Relaxed structures from a DFT study of Si substituting for Cu at the (112)[1-10] symmetric tilt grain boundary in θ-CuAl2

They can include metastable forms and reference structures, such as a clean host or a free molecule. Learned potentials proposed many of the starting structures, and made any amorphous part.

A periodic cell (Al92Cu45Si), relaxed in r2SCAN with the first 26 atoms held:
138
Lattice="8.4873 4.8752 0 0 9.7504 0 0 0 24.1337" pbc="T T T"
Cu 2.206 10.492 0.028
Al 5.259 6.214 0.235
Cu 5.397 8.657 0.212
Al 5.373 11.349 0.301
Al 1.018 3.475 0.866
Al 1.043 8.431 1.056
Cu 7.33 7.245 1.544
Cu 3.241 7.186 1.645
Cu 7.439 12.091 1.563
Cu 3.236 2.311 1.651
Al 3.938 4.649 1.85
Al 6.684 4.675 1.794
Al 3.839 9.618 1.832
Al 6.823 9.653 1.849
Cu 1.075 7.252 22.241
Cu 5.279 7.357 22.188
Al 4.603 9.841 22.171
Cu 5.276 12.266 22.185
Cu 1.073 2.346 22.286
Al 7.438 8.477 22.813
Al 7.352 13.242 23.09
Al 3.236 3.047 23.456
Al 3.141 7.976 23.458
Al 8.261 5.855 23.911
Al 8.46 10.733 23.936
Cu 2.489 5.522 24.067
Al 1.085 1.108 2.406
Al 1.126 5.88 2.392
Al 5.321 7.282 3.089
Al 5.344 12.117 3.072
Cu 7.451 6.027 3.741
Al 2.42 3.522 3.816
Cu 3.225 5.992 3.811
Al 2.433 8.394 3.819
Al 8.25 8.414 3.778
Cu 3.215 10.883 3.83
Cu 7.49 10.916 3.798
Al 8.25 13.314 3.766
Al 5.348 4.719 4.456
Al 5.348 9.603 4.459
Al 1.09 1.196 5.216
Al 1.113 6.069 5.22
Cu 7.467 4.818 5.842
Al 3.997 2.353 5.889
Cu 3.226 4.78 5.894
Al 3.995 7.224 5.883
Al 6.708 7.248 5.856
Cu 3.225 9.666 5.89
Cu 7.468 9.684 5.858
Al 6.696 12.139 5.862
Al 1.096 3.535 6.511
Al 1.093 8.414 6.508
Al 5.35 4.872 7.284
Al 5.349 9.735 7.287
Al 8.257 6.089 7.933
Cu 7.474 8.466 7.935
Al 8.273 10.982 7.896
Cu 7.47 13.365 7.948
Cu 3.222 3.574 7.981
Al 2.455 6.034 7.961
Cu 3.221 8.444 7.96
Al 2.44 10.912 7.969
Al 5.349 7.198 8.617
Al 5.361 12.085 8.59
Al 1.092 3.599 9.289
Al 1.097 8.683 9.277
Al 6.758 9.832 9.816
Al 6.701 4.94 9.868
Al 3.903 4.76 10.04
Al 3.943 9.648 9.991
Cu 3.228 2.311 10.105
Cu 3.202 7.251 10.102
Cu 7.399 7.332 10.194
Cu 7.415 12.256 10.23
Al 1.046 6.075 10.52
Al 1.133 1.365 11.007
Al 5.253 11.526 11.338
Al 5.313 6.644 11.408
Al 0.091 3.892 11.823
Al 0.292 8.749 11.821
Cu 6.043 9.13 12.02
Cu 2.995 5.88 12.149
Cu 6.33 4.084 12.157
Al 3.018 3.283 12.315
Al 3.247 8.351 12.323
Al 7.602 11.189 12.74
Al 7.446 6.232 13.07
Cu 1.033 2.561 13.644
Cu 1.193 7.425 13.65
Cu 5.302 7.492 13.733
Si 5.24 12.392 13.739
Al 1.83 9.988 13.834
Al 1.662 5.016 13.928
Al 4.536 5.154 13.908
Al 4.561 9.963 13.923
Al 7.364 8.849 14.431
Al 7.503 13.591 14.481
Al 3.044 2.547 15.205
Al 3.2 7.401 15.201
Al 0.243 1.332 15.834
Cu 5.263 3.748 15.843
Cu 1.087 8.641 15.828
Cu 0.955 3.755 15.864
Al 6.072 6.245 15.884
Al 0.25 6.266 15.853
Cu 5.288 8.676 15.9
Al 6.104 11.101 15.979
Al 3.138 5.06 16.528
Al 3.167 9.944 16.552
Al 7.378 8.556 17.312
Al 7.396 13.431 17.282
Al 1.784 2.506 17.944
Cu 1.022 4.953 17.931
Cu 1.021 9.813 17.921
Cu 5.262 4.954 17.95
Al 1.796 7.385 17.951
Al 4.504 7.399 17.972
Cu 5.264 9.835 18.01
Al 4.477 12.279 17.963
Al 7.385 6.209 18.589
Al 7.393 11.097 18.615
Al 3.142 4.859 19.369
Al 3.134 9.742 19.374
Cu 1.009 1.254 20.014
Al 0.21 3.632 19.99
Al 6.039 3.695 20.049
Cu 1.009 6.128 20.018
Al 0.222 8.514 20.006
Cu 5.261 6.154 20.052
Al 6.039 8.573 20.078
Cu 5.26 11.031 20.079
Al 3.128 2.515 20.697
Al 3.133 7.396 20.688
Al 7.386 5.942 21.374
Al 7.396 10.923 21.405
Al 1.725 4.752 21.913
Al 1.759 9.662 21.923
Al 4.542 4.928 22.078

A periodic cell (Al92Cu45Si), relaxed in r2SCAN with the first 26 atoms held:
138
Lattice="8.4873 4.8752 0 0 9.7504 0 0 0 24.1337" pbc="T T T"
Cu 2.206 10.492 0.028
Al 5.259 6.214 0.235
Cu 5.397 8.657 0.212
Al 5.373 11.349 0.301
Al 1.018 3.475 0.866
Al 1.043 8.431 1.056
Cu 7.33 7.245 1.544
Cu 3.241 7.186 1.645
Cu 7.439 12.091 1.563
Cu 3.236 2.311 1.651
Al 3.938 4.649 1.85
Al 6.684 4.675 1.794
Al 3.839 9.618 1.832
Al 6.823 9.653 1.849
Cu 1.075 7.252 22.241
Cu 5.279 7.357 22.188
Al 4.603 9.841 22.171
Cu 5.276 12.266 22.185
Cu 1.073 2.346 22.286
Al 7.438 8.477 22.813
Al 7.352 13.242 23.09
Al 3.236 3.047 23.456
Al 3.141 7.976 23.458
Al 8.261 5.855 23.911
Al 8.46 10.733 23.936
Cu 2.489 5.522 24.067
Al 1.083 1.104 2.403
Al 1.129 5.875 2.389
Al 5.321 7.273 3.086
Al 5.346 12.11 3.076
Cu 7.452 6.018 3.74
Al 2.419 3.511 3.815
Cu 3.225 5.984 3.815
Al 2.437 8.383 3.82
Al 8.249 8.405 3.775
Cu 3.216 10.869 3.831
Cu 7.494 10.908 3.795
Al 8.255 13.306 3.761
Al 5.347 4.713 4.455
Al 5.35 9.59 4.455
Al 1.095 1.173 5.209
Al 1.115 6.053 5.215
Cu 7.468 4.801 5.834
Al 6.702 7.235 5.85
Al 6.689 12.126 5.849
Al 4 2.327 5.881
Cu 3.228 4.757 5.895
Al 3.996 7.2 5.894
Cu 3.235 9.636 5.894
Cu 7.465 9.664 5.85
Al 1.096 3.516 6.505
Al 1.107 8.398 6.518
Al 5.36 4.845 7.285
Al 5.35 9.698 7.293
Al 8.269 10.965 7.843
Al 8.287 6.085 7.889
Cu 7.48 8.444 7.935
Cu 7.482 13.348 7.937
Cu 3.221 3.528 7.973
Al 2.474 5.983 7.977
Cu 3.234 8.404 7.986
Al 2.469 10.864 7.962
Al 5.356 7.168 8.647
Al 5.368 12.046 8.582
Al 1.097 3.542 9.294
Al 1.102 8.72 9.296
Al 6.751 9.847 9.804
Al 6.832 4.973 9.874
Al 4.116 4.608 9.971
Cu 3.216 2.227 10.079
Cu 3.177 7.183 10.139
Al 3.947 9.59 10.058
Cu 7.399 7.368 10.222
Cu 7.389 12.274 10.228
Al 0.931 6.058 10.375
Al 1.109 1.382 11.065
Al 5.262 11.551 11.383
Al 5.32 6.588 11.456
Al 0.276 8.737 11.847
Al 0.056 3.966 11.862
Si 2.913 5.652 11.926
Cu 5.947 9.065 11.94
Cu 6.305 4.154 12.097
Al 3.093 3.105 12.347
Al 3.225 8.23 12.431
Al 7.503 11.235 12.915
Al 7.464 6.265 13.11
Cu 1.047 2.628 13.662
Cu 5.228 12.393 13.706
Al 4.621 5.126 13.847
Cu 1.107 7.503 13.753
Cu 5.315 7.535 13.775
Al 1.819 10.018 13.844
Al 4.551 10.032 13.873
Al 1.69 5.095 13.982
Al 7.376 8.85 14.46
Al 7.388 13.608 14.487
Al 3.14 2.578 15.163
Al 3.184 7.442 15.207
Al 0.246 1.378 15.847
Cu 0.989 3.769 15.882
Cu 5.26 3.814 15.881
Al 0.204 6.291 15.89
Al 6.058 6.292 15.889
Cu 1.028 8.696 15.86
Cu 5.271 8.725 15.902
Al 6.036 11.173 15.878
Al 3.136 5.078 16.52
Al 3.139 9.983 16.543
Al 7.377 8.589 17.305
Al 7.375 13.469 17.298
Cu 1.023 4.978 17.934
Al 1.777 7.416 17.946
Cu 1.007 9.849 17.939
Al 1.789 2.527 17.954
Cu 5.25 4.997 17.959
Al 4.497 7.441 17.962
Cu 5.263 9.881 17.988
Al 4.489 12.309 17.968
Al 7.378 6.245 18.599
Al 7.389 11.12 18.602
Al 3.136 4.872 19.375
Al 3.132 9.763 19.366
Cu 1.005 1.27 20.025
Al 0.199 3.648 19.989
Al 6.035 3.711 20.05
Cu 1.009 6.145 20.018
Cu 5.253 6.177 20.048
Al 0.213 8.53 20.01
Al 6.028 8.592 20.07
Cu 5.261 11.043 20.073
Al 3.129 2.529 20.7
Al 3.133 7.418 20.688
Al 7.377 5.94 21.379
Al 7.398 10.926 21.403
Al 1.724 4.755 21.913
Al 1.762 9.665 21.923
Al 4.535 4.933 22.075

A periodic cell (Al92Cu45Si), relaxed in r2SCAN with the first 26 atoms held:
138
Lattice="8.4873 4.8752 0 0 9.7504 0 0 0 24.1337" pbc="T T T"
Cu 2.206 10.492 0.028
Al 5.259 6.214 0.235
Cu 5.397 8.657 0.212
Al 5.373 11.349 0.301
Al 1.018 3.475 0.866
Al 1.043 8.431 1.056
Cu 7.33 7.245 1.544
Cu 3.241 7.186 1.645
Cu 7.439 12.091 1.563
Cu 3.236 2.311 1.651
Al 3.938 4.649 1.85
Al 6.684 4.675 1.794
Al 3.839 9.618 1.832
Al 6.823 9.653 1.849
Cu 1.075 7.252 22.241
Cu 5.279 7.357 22.188
Al 4.603 9.841 22.171
Cu 5.276 12.266 22.185
Cu 1.073 2.346 22.286
Al 7.438 8.477 22.813
Al 7.352 13.242 23.09
Al 3.236 3.047 23.456
Al 3.141 7.976 23.458
Al 8.261 5.855 23.911
Al 8.46 10.733 23.936
Cu 2.489 5.522 24.067
Al 1.081 1.109 2.404
Al 1.127 5.878 2.391
Al 5.321 7.285 3.081
Al 5.343 12.113 3.076
Cu 7.448 6.027 3.742
Al 2.411 3.52 3.813
Cu 3.222 5.994 3.812
Al 2.436 8.393 3.819
Al 8.243 8.414 3.782
Cu 3.212 10.88 3.83
Cu 7.488 10.914 3.798
Al 8.253 13.313 3.765
Al 5.343 4.722 4.45
Al 5.346 9.596 4.462
Al 1.087 1.197 5.215
Al 1.107 6.068 5.223
Cu 7.465 4.816 5.834
Al 3.988 2.349 5.888
Cu 3.215 4.777 5.887
Al 3.989 7.225 5.888
Al 6.702 7.251 5.86
Cu 3.224 9.664 5.896
Cu 7.459 9.684 5.864
Al 6.69 12.133 5.858
Al 1.078 3.533 6.519
Al 1.097 8.414 6.51
Al 5.34 4.859 7.264
Al 5.344 9.742 7.3
Al 8.256 6.092 7.931
Al 8.269 10.98 7.901
Cu 7.471 13.358 7.927
Cu 3.198 3.571 7.966
Al 2.44 6.034 7.961
Cu 3.226 8.444 7.978
Cu 7.459 8.467 7.954
Al 2.434 10.909 7.966
Al 5.346 7.187 8.602
Al 5.344 12.094 8.603
Al 1.066 3.626 9.309
Al 1.096 8.673 9.28
Al 6.69 4.924 9.82
Al 6.752 9.865 9.829
Al 3.86 4.732 10.022
Al 3.952 9.673 10.004
Cu 3.203 2.315 10.092
Cu 3.201 7.242 10.107
Cu 7.378 7.333 10.231
Cu 7.396 12.265 10.217
Al 1.009 6.097 10.581
Al 1.141 1.353 10.966
Al 5.287 6.545 11.382
Al 5.238 11.608 11.378
Al 0.266 8.744 11.812
Al 0.008 3.927 11.873
Cu 5.83 9.078 11.917
Cu 6.316 4.157 12.11
Cu 2.986 5.842 12.123
Al 3.068 3.25 12.341
Al 3.176 8.332 12.329
Al 7.538 6.228 12.933
Al 7.489 11.217 12.875
Cu 1.171 7.417 13.642
Cu 1.037 2.593 13.661
Cu 5.253 12.367 13.705
Al 4.617 5.065 13.848
Si 5.366 7.557 13.769
Al 1.763 9.984 13.832
Al 1.71 5.027 13.941
Al 4.457 10.091 13.892
Al 7.467 8.912 14.489
Al 7.402 13.602 14.455
Al 3.145 2.557 15.148
Al 3.133 7.405 15.222
Al 0.238 1.357 15.833
Cu 1.015 8.653 15.815
Cu 5.286 8.669 15.843
Cu 1.032 3.746 15.887
Cu 5.269 3.785 15.879
Al 0.251 6.259 15.868
Al 6.075 11.139 15.868
Al 6.082 6.208 15.975
Al 3.161 5.067 16.538
Al 3.142 9.953 16.527
Al 7.389 8.562 17.308
Al 7.391 13.434 17.287
Cu 1.034 4.953 17.941
Al 1.79 7.398 17.945
Cu 1.014 9.825 17.915
Al 1.798 2.501 17.956
Cu 5.255 4.944 17.989
Al 4.492 7.415 17.958
Cu 5.272 9.851 17.961
Al 4.493 12.273 17.968
Al 7.388 6.221 18.607
Al 7.391 11.093 18.597
Al 3.139 4.862 19.387
Al 3.138 9.742 19.35
Cu 1.008 1.25 20.019
Al 0.208 3.631 19.998
Cu 1.012 6.136 20.017
Al 0.224 8.519 19.999
Al 6.044 3.691 20.062
Cu 5.257 6.167 20.055
Al 6.032 8.579 20.062
Cu 5.263 11.021 20.071
Al 3.129 2.507 20.696
Al 3.134 7.409 20.688
Al 7.381 5.938 21.379
Al 7.399 10.928 21.398
Al 1.726 4.753 21.913
Al 1.76 9.662 21.923
Al 4.536 4.931 22.078

A periodic cell (Al92Cu45Si), relaxed in r2SCAN with the first 26 atoms held:
138
Lattice="8.4873 4.8752 0 0 9.7504 0 0 0 24.1337" pbc="T T T"
Cu 2.206 10.492 0.028
Al 5.259 6.214 0.235
Cu 5.397 8.657 0.212
Al 5.373 11.349 0.301
Al 1.018 3.475 0.866
Al 1.043 8.431 1.056
Cu 7.33 7.245 1.544
Cu 3.241 7.186 1.645
Cu 7.439 12.091 1.563
Cu 3.236 2.311 1.651
Al 3.938 4.649 1.85
Al 6.684 4.675 1.794
Al 3.839 9.618 1.832
Al 6.823 9.653 1.849
Cu 1.075 7.252 22.241
Cu 5.279 7.357 22.188
Al 4.603 9.841 22.171
Cu 5.276 12.266 22.185
Cu 1.073 2.346 22.286
Al 7.438 8.477 22.813
Al 7.352 13.242 23.09
Al 3.236 3.047 23.456
Al 3.141 7.976 23.458
Al 8.261 5.855 23.911
Al 8.46 10.733 23.936
Cu 2.489 5.522 24.067
Al 1.085 1.105 2.406
Al 1.132 5.879 2.392
Al 5.324 7.29 3.084
Al 5.345 12.116 3.073
Cu 7.45 6.037 3.74
Al 2.418 3.521 3.817
Cu 3.233 5.998 3.812
Al 2.441 8.398 3.831
Al 8.249 8.423 3.781
Cu 3.219 10.878 3.834
Cu 7.493 10.924 3.793
Al 8.258 13.324 3.76
Al 5.353 4.725 4.447
Al 5.347 9.606 4.47
Al 1.098 1.208 5.213
Al 1.115 6.086 5.211
Cu 7.471 4.837 5.836
Al 6.699 7.28 5.844
Al 6.697 12.153 5.85
Al 4 2.349 5.892
Cu 3.237 4.775 5.884
Al 3.996 7.234 5.912
Cu 3.226 9.667 5.919
Cu 7.47 9.712 5.86
Al 1.101 3.556 6.523
Al 1.104 8.419 6.527
Al 5.346 4.887 7.28
Al 5.344 9.76 7.313
Al 2.428 5.987 7.923
Al 8.28 6.139 7.892
Cu 7.502 8.53 7.939
Al 8.284 11.019 7.919
Cu 7.462 13.386 7.922
Cu 3.215 3.588 7.989
Cu 3.217 8.437 8.049
Al 2.45 10.926 7.991
Al 5.419 7.218 8.579
Al 5.353 12.112 8.603
Al 1.032 8.813 9.302
Al 1.092 3.775 9.368
Al 6.768 4.987 9.844
Al 6.758 9.898 9.843
Al 3.98 9.757 10.031
Cu 3.189 2.366 10.118
Al 4.01 4.712 10.07
Si 3.166 7.189 10.088
Cu 7.435 7.382 10.125
Cu 7.426 12.307 10.186
Al 0.942 6.16 10.93
Al 1.123 1.435 11.078
Al 5.415 6.673 11.409
Al 5.274 11.689 11.38
Al 0.205 8.807 11.847
Al 8.364 8.748 11.914
Cu 5.837 9.19 11.962
Cu 6.268 4.207 12.108
Cu 3.118 5.983 12.244
Al 3.25 8.452 12.325
Al 3.104 3.302 12.366
Al 7.403 11.128 13.044
Al 7.424 6.193 13.242
Cu 1.034 2.56 13.625
Cu 1.15 7.4 13.58
Cu 5.222 7.484 13.712
Cu 5.231 12.362 13.723
Al 1.616 4.994 13.863
Al 4.613 5.045 13.937
Al 1.778 9.974 13.864
Al 4.509 10.032 13.967
Al 7.333 8.752 14.51
Al 7.388 13.514 14.493
Al 3.128 2.529 15.153
Al 3.15 7.347 15.185
Al 0.244 6.211 15.845
Cu 1.029 8.598 15.805
Al 0.227 1.319 15.851
Cu 0.997 3.72 15.861
Cu 5.261 3.751 15.918
Al 6.038 6.248 15.912
Cu 5.237 8.649 15.9
Al 6.068 11.116 15.912
Al 3.13 5.026 16.538
Al 3.126 9.918 16.542
Al 7.366 8.545 17.307
Al 7.388 13.412 17.295
Al 1.779 2.48 17.939
Cu 1.012 4.921 17.934
Al 1.771 7.361 17.929
Cu 1.007 9.794 17.915
Cu 5.254 4.949 17.981
Al 4.48 7.394 17.978
Cu 5.254 9.836 17.99
Al 4.482 12.266 17.982
Al 7.381 6.2 18.592
Al 7.385 11.074 18.603
Al 3.134 4.859 19.375
Al 3.126 9.733 19.363
Cu 1.002 1.24 20.015
Al 0.201 3.617 19.995
Cu 1.005 6.119 20.013
Al 0.218 8.503 20.001
Al 6.04 3.688 20.059
Cu 5.259 6.157 20.056
Al 6.027 8.571 20.071
Cu 5.26 11.02 20.077
Al 3.125 2.506 20.692
Al 3.131 7.396 20.689
Al 7.383 5.939 21.38
Al 7.398 10.928 21.404
Al 1.727 4.75 21.91
Al 1.759 9.657 21.922
Al 4.538 4.93 22.079

A periodic cell (Al92Cu45Si), relaxed in r2SCAN with the first 26 atoms held:
138
Lattice="8.4873 4.8752 0 0 9.7504 0 0 0 24.1337" pbc="T T T"
Cu 2.206 10.492 0.028
Al 5.259 6.214 0.235
Cu 5.397 8.657 0.212
Al 5.373 11.349 0.301
Al 1.018 3.475 0.866
Al 1.043 8.431 1.056
Cu 7.33 7.245 1.544
Cu 3.241 7.186 1.645
Cu 7.439 12.091 1.563
Cu 3.236 2.311 1.651
Al 3.938 4.649 1.85
Al 6.684 4.675 1.794
Al 3.839 9.618 1.832
Al 6.823 9.653 1.849
Cu 1.075 7.252 22.241
Cu 5.279 7.357 22.188
Al 4.603 9.841 22.171
Cu 5.276 12.266 22.185
Cu 1.073 2.346 22.286
Al 7.438 8.477 22.813
Al 7.352 13.242 23.09
Al 3.236 3.047 23.456
Al 3.141 7.976 23.458
Al 8.261 5.855 23.911
Al 8.46 10.733 23.936
Cu 2.489 5.522 24.067
Al 1.081 1.107 2.403
Al 1.125 5.876 2.39
Al 5.32 7.291 3.085
Al 5.34 12.122 3.074
Cu 7.445 6.035 3.742
Al 2.414 3.53 3.815
Cu 3.222 6.001 3.81
Al 2.43 8.401 3.818
Al 8.244 8.422 3.784
Cu 3.212 10.89 3.83
Cu 7.484 10.925 3.795
Al 8.248 13.322 3.767
Al 5.341 4.729 4.454
Al 5.342 9.609 4.458
Al 1.084 1.212 5.211
Al 1.105 6.079 5.215
Cu 7.459 4.833 5.839
Al 3.991 2.367 5.887
Cu 3.218 4.795 5.894
Al 3.991 7.238 5.886
Al 6.696 7.268 5.856
Cu 3.217 9.681 5.891
Cu 7.455 9.701 5.86
Al 6.684 12.149 5.859
Al 1.082 3.55 6.507
Al 1.084 8.428 6.499
Al 5.34 4.889 7.284
Al 5.335 9.767 7.296
Al 8.25 6.116 7.927
Cu 7.455 8.49 7.947
Al 8.249 10.996 7.907
Cu 7.454 13.376 7.932
Cu 3.213 3.589 7.979
Al 2.442 6.054 7.957
Cu 3.215 8.464 7.959
Al 2.437 10.932 7.972
Al 5.34 7.222 8.617
Al 5.343 12.106 8.619
Al 1.08 3.69 9.267
Al 1.074 8.629 9.259
Al 6.711 4.973 9.838
Al 6.703 9.857 9.823
Al 3.914 4.769 10.023
Al 3.882 9.68 10.008
Cu 3.202 2.351 10.123
Cu 3.195 7.261 10.099
Cu 7.386 7.386 10.24
Cu 7.387 12.268 10.229
Al 1.03 6.143 10.548
Al 1.082 1.278 10.682
Al 5.268 6.654 11.382
Al 5.237 11.506 11.405
Al 0.18 3.96 11.816
Al 0.254 8.79 11.835
Cu 6.26 4.096 12.051
Cu 6.176 9.059 12.063
Cu 2.997 5.869 12.154
Al 3.216 8.343 12.323
Al 3.186 3.304 12.36
Al 7.456 6.259 12.85
Al 7.53 11.22 12.855
Si 1.081 2.538 13.7
Cu 1.154 7.428 13.651
Cu 5.298 7.464 13.726
Cu 5.273 12.334 13.716
Al 4.681 5.061 13.853
Al 1.843 9.9 13.912
Al 4.574 9.983 13.871
Al 1.822 5.099 14.045
Al 7.425 13.62 14.44
Al 7.323 8.88 14.462
Al 3.256 2.524 15.226
Al 3.182 7.377 15.188
Cu 0.997 3.665 15.805
Cu 1.027 8.611 15.846
Cu 5.32 3.785 15.885
Al 0.206 6.228 15.864
Al 6.045 6.26 15.887
Cu 5.245 8.659 15.892
Al 6.051 11.118 15.893
Al 0.195 1.27 15.954
Al 3.161 5.041 16.546
Al 3.131 9.913 16.558
Al 7.376 8.539 17.285
Al 7.396 13.412 17.306
Al 1.802 2.478 17.946
Cu 1.021 4.911 17.905
Al 1.785 7.349 17.949
Cu 5.268 4.957 17.971
Al 4.491 7.397 17.977
Cu 1.026 9.776 17.962
Cu 5.26 9.835 17.983
Al 4.498 12.278 17.972
Al 7.39 6.207 18.608
Al 7.395 11.06 18.598
Al 3.138 4.85 19.37
Al 3.141 9.73 19.383
Cu 1.012 1.244 20.03
Al 0.209 3.62 19.984
Cu 1.01 6.103 20.015
Al 0.218 8.491 20.019
Al 6.042 3.689 20.056
Cu 5.265 6.155 20.053
Al 6.034 8.572 20.073
Cu 5.263 11.023 20.068
Al 3.132 2.507 20.698
Al 3.134 7.385 20.689
Al 7.386 5.936 21.382
Al 7.398 10.926 21.398
Al 1.728 4.746 21.913
Al 1.759 9.656 21.93
Al 4.546 4.928 22.079

A slab (Al92Cu45Si), relaxed in r2SCAN with the first 26 atoms held:
138
Lattice="8.4873 4.8752 0 0 9.7504 0 0 0 36.73" pbc="T T F"
Al 4.653 9.861 16.33
Cu 5.326 12.283 16.344
Cu 1.134 2.365 16.442
Cu 1.128 7.278 16.404
Cu 5.34 7.372 16.353
Al 7.498 8.501 16.944
Al 7.402 13.268 17.236
Al 3.289 3.054 17.622
Al 3.202 7.982 17.62
Al 0.022 5.878 18.091
Al 8.321 5.877 18.073
Cu 2.542 5.522 18.235
Cu 2.274 10.495 18.33
Al 5.314 6.227 18.544
Cu 5.461 8.673 18.502
Al 5.428 11.358 18.605
Al 1.071 3.484 19.176
Al 1.094 8.432 19.334
Cu 7.394 7.242 19.864
Cu 7.496 12.094 19.878
Cu 3.29 2.313 19.969
Cu 3.291 7.186 19.957
Al 6.75 4.679 20.083
Al 3.899 9.619 20.14
Al 6.899 9.654 20.135
Al 3.986 4.658 20.159
Al 3.202 8.493 6.363
Al 3.2 3.409 6.733
Si 3.197 6.163 6.908
Al 7.518 6.224 7.538
Al 7.351 11.094 7.538
Al 1.162 4.938 7.731
Al 5.211 4.947 7.771
Cu 1.181 7.401 7.799
Cu 5.219 7.413 7.811
Cu 1.142 2.546 7.859
Al 1.629 9.917 7.896
Al 4.731 9.928 7.939
Cu 5.257 12.304 7.873
Al 7.368 8.639 8.6
Al 7.508 13.511 8.592
Al 3.202 2.44 9.394
Al 3.202 7.376 9.375
Al 0.318 1.358 10.048
Cu 1.092 3.782 9.997
Cu 5.311 3.787 10.021
Al 0.33 6.227 10.042
Cu 1.088 8.621 10.004
Cu 5.304 8.63 10.037
Al 6.067 6.243 10.068
Al 6.083 11.117 10.071
Al 3.2 5.045 10.711
Al 3.196 9.87 10.687
Al 7.435 8.578 11.424
Al 7.444 13.451 11.422
Al 1.846 2.518 12.085
Cu 1.07 4.945 12.106
Cu 5.323 4.959 12.137
Al 1.841 7.39 12.102
Al 4.542 7.403 12.129
Cu 1.07 9.824 12.095
Cu 5.318 9.84 12.141
Al 4.552 12.286 12.112
Al 7.438 6.229 12.741
Al 7.442 11.102 12.747
Al 3.196 4.877 13.533
Al 3.192 9.744 13.517
Cu 1.064 1.269 14.173
Al 0.26 3.645 14.153
Al 6.095 3.705 14.213
Cu 1.057 6.146 14.18
Cu 5.323 6.171 14.219
Al 0.27 8.529 14.162
Al 6.087 8.587 14.227
Cu 5.317 11.038 14.224
Al 3.187 2.528 14.855
Al 3.192 7.406 14.853
Al 7.443 5.957 15.54
Al 7.45 10.956 15.558
Al 1.782 4.773 16.072
Al 1.82 9.683 16.081
Al 4.599 4.946 16.245
Al 1.144 1.108 20.708
Al 1.187 5.892 20.692
Al 5.377 7.29 21.395
Al 5.403 12.124 21.386
Cu 7.51 6.038 22.041
Al 2.466 3.541 22.135
Cu 3.276 6.015 22.136
Al 2.489 8.416 22.137
Al 8.303 8.424 22.087
Cu 7.553 10.93 22.09
Al 8.313 13.328 22.068
Cu 3.272 10.901 22.159
Al 5.395 4.733 22.741
Al 5.398 9.607 22.741
Al 1.137 1.229 23.54
Al 1.156 6.107 23.551
Cu 7.525 4.834 24.132
Al 6.742 7.262 24.149
Cu 7.528 9.706 24.149
Cu 3.246 4.811 24.216
Cu 3.246 9.69 24.222
Al 6.743 12.141 24.15
Al 4.003 2.393 24.257
Al 4.003 7.267 24.252
Al 1.147 3.569 24.907
Al 1.148 8.449 24.907
Al 5.361 4.918 25.488
Al 5.361 9.793 25.487
Al 8.351 6.105 26.235
Cu 7.504 8.46 26.218
Al 8.348 10.981 26.243
Cu 7.506 13.34 26.21
Cu 3.23 3.637 26.36
Al 2.53 6.093 26.35
Cu 3.235 8.513 26.36
Al 2.534 10.967 26.356
Al 5.311 7.291 26.991
Al 5.311 12.172 26.991
Al 1.043 3.643 27.782
Al 6.482 5.002 27.849
Al 1.042 8.517 27.779
Al 6.471 9.876 27.85
Cu 7.359 7.355 28.54
Cu 7.359 12.227 28.536
Cu 3.261 2.387 28.596
Al 3.439 4.827 28.607
Cu 3.26 7.262 28.593
Al 3.432 9.701 28.618
Al 1.007 1.217 28.954
Al 1.01 6.093 28.955
Cu 5.367 3.724 29.607
Cu 5.365 8.6 29.612
Al 5.343 6.228 29.932
Al 5.34 11.104 29.938
Al 7.644 4.579 30.191
Al 7.638 9.471 30.195
